Relaxed structures: Ba4Mo2SO7

In Ba4Mo2SO7, every Mo atom was replaced by Ru, Sn or W. Each began in the structure of Ba4Mo2SO7, and the atoms and the lattice relaxed within its symmetry.

Ba4Mo2SO7 (C2/m), relaxed in r2SCAN+rVV10:
{"group": "C2/m", "cell": {"a": 5.871, "b": 13.588, "c": 5.858, "beta": 94.44}, "sites": [["Ba", "8j", 0.2375, 0.1526, 0.7389], ["Mo", "4i", 0.2364, 0, 0.2633], ["O", "2a", 0, 0, 0], ["O", "2c", 0, 0, 0.5], ["O", "2d", 0, 0.5, 0.5], ["O", "8j", 0.225, 0.1545, 0.2726], ["S", "2b", 0, 0.5, 0]]}

Ba4Mo2SO7 (C2/m), relaxed in HSE06:
{"group": "C2/m", "cell": {"a": 5.866, "b": 13.591, "c": 5.85, "beta": 94.44}, "sites": [["Ba", "8j", 0.2358, 0.3481, 0.2374], ["Mo", "4i", 0.2388, 0.5, 0.761], ["O", "2a", 0, 0, 0], ["O", "2b", 0, 0.5, 0], ["O", "2d", 0, 0.5, 0.5], ["O", "8j", 0.2225, 0.3463, 0.775], ["S", "2c", 0, 0, 0.5]]}

Ba4Ru2SO7 (C2/m), relaxed in PBEsol:
{"group": "C2/m", "cell": {"a": 5.789, "b": 13.411, "c": 5.766, "beta": 94.97}, "sites": [["Ba", "8j", 0.2341, 0.3483, 0.2389], ["O", "2a", 0, 0, 0], ["O", "2b", 0, 0.5, 0], ["O", "2d", 0, 0.5, 0.5], ["O", "8j", 0.2324, 0.3453, 0.7663], ["Ru", "4i", 0.236, 0.5, 0.7653], ["S", "2c", 0, 0, 0.5]]}

Ba4Ru2SO7 (C2/m), relaxed in r2SCAN+rVV10:
{"group": "C2/m", "cell": {"a": 5.81, "b": 13.522, "c": 5.792, "beta": 95.06}, "sites": [["Ba", "8j", 0.2349, 0.348, 0.2392], ["O", "2a", 0, 0, 0], ["O", "2b", 0, 0.5, 0], ["O", "2d", 0, 0.5, 0.5], ["O", "8j", 0.2333, 0.3458, 0.7659], ["Ru", "4i", 0.236, 0.5, 0.7653], ["S", "2c", 0, 0, 0.5]]}

Ba4Ru2SO7 (C2/m), relaxed in HSE06:
{"group": "C2/m", "cell": {"a": 5.88, "b": 13.606, "c": 5.751, "beta": 97.88}, "sites": [["Ba", "8j", 0.2226, 0.3466, 0.247], ["O", "2a", 0, 0, 0], ["O", "2b", 0, 0.5, 0], ["O", "2d", 0, 0.5, 0.5], ["O", "8j", 0.2314, 0.347, 0.7655], ["Ru", "4i", 0.2435, 0.5, 0.7761], ["S", "2c", 0, 0, 0.5]]}

Ba4Sn2SO7 (C2/m), relaxed in PBEsol:
{"group": "C2/m", "cell": {"a": 6.238, "b": 13.07, "c": 6.206, "beta": 94.23}, "sites": [["Ba", "8j", 0.2272, 0.3501, 0.2327], ["O", "2a", 0, 0, 0], ["O", "2b", 0, 0.5, 0], ["O", "2d", 0, 0.5, 0.5], ["O", "8j", 0.2123, 0.3427, 0.7836], ["S", "2c", 0, 0, 0.5], ["Sn", "4i", 0.2306, 0.5, 0.7698]]}

Ba4Sn2SO7 (C2/m), relaxed in r2SCAN+rVV10:
{"group": "C2/m", "cell": {"a": 6.205, "b": 13.211, "c": 6.174, "beta": 94.23}, "sites": [["Ba", "8j", 0.2302, 0.3492, 0.2353], ["O", "2a", 0, 0, 0], ["O", "2b", 0, 0.5, 0], ["O", "2d", 0, 0.5, 0.5], ["O", "8j", 0.2164, 0.3443, 0.7796], ["S", "2c", 0, 0, 0.5], ["Sn", "4i", 0.2302, 0.5, 0.7701]]}

Ba4Sn2SO7 (C2/m), relaxed in HSE06:
{"group": "C2/m", "cell": {"a": 6.251, "b": 13.147, "c": 6.218, "beta": 94.46}, "sites": [["Ba", "8j", 0.227, 0.3499, 0.2331], ["O", "2a", 0, 0, 0], ["O", "2b", 0, 0.5, 0], ["O", "2d", 0, 0.5, 0.5], ["O", "8j", 0.2129, 0.3446, 0.783], ["S", "2c", 0, 0, 0.5], ["Sn", "4i", 0.2302, 0.5, 0.7704]]}

Ba4W2SO7 (C2/m), relaxed in PBEsol:
{"group": "C2/m", "cell": {"a": 5.868, "b": 13.452, "c": 5.851, "beta": 94.43}, "sites": [["Ba", "8j", 0.2381, 0.3474, 0.2385], ["O", "2a", 0, 0, 0], ["O", "2b", 0, 0.5, 0], ["O", "2d", 0, 0.5, 0.5], ["O", "8j", 0.2213, 0.3457, 0.7757], ["S", "2c", 0, 0, 0.5], ["W", "4i", 0.2373, 0.5, 0.7623]]}

Ba4W2SO7 (C2/m), relaxed in r2SCAN+rVV10:
{"group": "C2/m", "cell": {"a": 5.877, "b": 13.561, "c": 5.865, "beta": 94.4}, "sites": [["Ba", "8j", 0.239, 0.1529, 0.7391], ["O", "2a", 0, 0, 0], ["O", "2c", 0, 0, 0.5], ["O", "2d", 0, 0.5, 0.5], ["O", "8j", 0.223, 0.1536, 0.2746], ["S", "2b", 0, 0.5, 0], ["W", "4i", 0.2388, 0, 0.2608]]}

Ba4W2SO7 (C2/m), relaxed in HSE06:
{"group": "C2/m", "cell": {"a": 5.88, "b": 13.565, "c": 5.87, "beta": 94.41}, "sites": [["Ba", "8j", 0.2375, 0.1521, 0.7375], ["O", "2a", 0, 0, 0], ["O", "2c", 0, 0, 0.5], ["O", "2d", 0, 0.5, 0.5], ["O", "8j", 0.2206, 0.1532, 0.2768], ["S", "2b", 0, 0.5, 0], ["W", "4i", 0.2399, 0, 0.2595]]}
